Relaxed structures: I4/mcm Ni2B(101) on P-6m2 MoP(10-10)

4 cells of Ni2B(101) on 6 of MoP(10-10), with [10-1] along [0001]; the film is strained by −1.6% and −1.7% in the plane and +2.1% along its normal. The learned potential PET-MAD placed the film on the substrate, for up to three pairs of terminations. DFT then relaxed up to 6 Å on each side of the interface, with the rest of the substrate held and the rest of the film rigid, and the same atoms of each slab alone.

The strained slab of I4/mcm Ni2B(101) alone (28 B and 56 Ni atoms), relaxed in r2SCAN+rVV10:
84
Lattice="6.3599 0 0 0 9.6876 0 0 0 24" pbc="T T F"
Ni 3.099 0.649 6.943
Ni 6.279 3.071 6.943
Ni 3.099 5.493 6.943
Ni 6.279 7.915 6.943
B 4.39 2.266 7.198
B 1.21 4.688 7.198
B 4.39 7.11 7.198
B 1.21 9.532 7.197
Ni 5.679 0.697 7.343
Ni 2.499 3.119 7.342
Ni 5.679 5.541 7.343
Ni 2.499 7.963 7.342
Ni 1.27 1.463 8.467
Ni 4.449 3.885 8.467
Ni 1.27 6.307 8.467
Ni 4.45 8.729 8.467
B 5.725 2.242 8.702
B 2.545 4.664 8.702
B 5.725 7.086 8.702
B 2.545 9.508 8.702
Ni 3.83 1.453 9.021
Ni 0.65 3.875 9.021
Ni 3.83 6.296 9.021
Ni 0.65 8.719 9.021
Ni 5.787 0.667 10.123
Ni 2.608 3.089 10.123
Ni 5.787 5.511 10.123
Ni 2.607 7.933 10.123
B 0.716 2.272 10.382
B 3.896 4.694 10.382
B 0.716 7.116 10.382
B 3.895 9.537 10.382
Ni 1.999 0.658 10.609
Ni 5.179 3.08 10.609
Ni 1.999 5.502 10.609
Ni 5.179 7.924 10.609
Ni 3.95 1.448 11.745
Ni 0.77 3.87 11.745
Ni 3.95 6.292 11.745
Ni 0.77 8.714 11.745
B 2.054 2.255 12.001
B 5.234 4.677 12.001
B 2.054 7.099 12.001
B 5.234 9.521 12.001
Ni 0.158 1.448 12.258
Ni 3.337 3.87 12.258
Ni 0.158 6.291 12.258
Ni 3.337 8.713 12.258
Ni 2.111 0.668 13.375
Ni 5.291 3.09 13.375
Ni 2.111 5.512 13.375
Ni 5.291 7.934 13.375
B 3.397 2.276 13.632
B 0.217 4.698 13.632
B 3.397 7.12 13.632
B 0.217 9.542 13.632
Ni 4.681 0.666 13.869
Ni 1.502 3.088 13.869
Ni 4.681 5.509 13.869
Ni 1.502 7.931 13.869
Ni 0.273 1.461 14.959
Ni 3.453 3.883 14.959
Ni 0.273 6.305 14.959
Ni 3.453 8.726 14.959
B 4.742 2.243 15.285
B 1.562 4.665 15.285
B 4.742 7.087 15.285
B 1.562 9.509 15.285
Ni 2.837 1.463 15.533
Ni 6.017 3.885 15.533
Ni 2.837 6.307 15.533
Ni 6.017 8.729 15.533
Ni 4.794 0.708 16.649
Ni 1.614 3.13 16.649
Ni 4.794 5.552 16.649
Ni 1.614 7.974 16.649
B 6.087 2.266 16.807
B 2.907 4.688 16.807
B 6.087 7.11 16.807
B 2.907 9.532 16.807
Ni 1.03 0.66 17.042
Ni 4.21 3.082 17.042
Ni 1.03 5.504 17.042
Ni 4.21 7.926 17.042
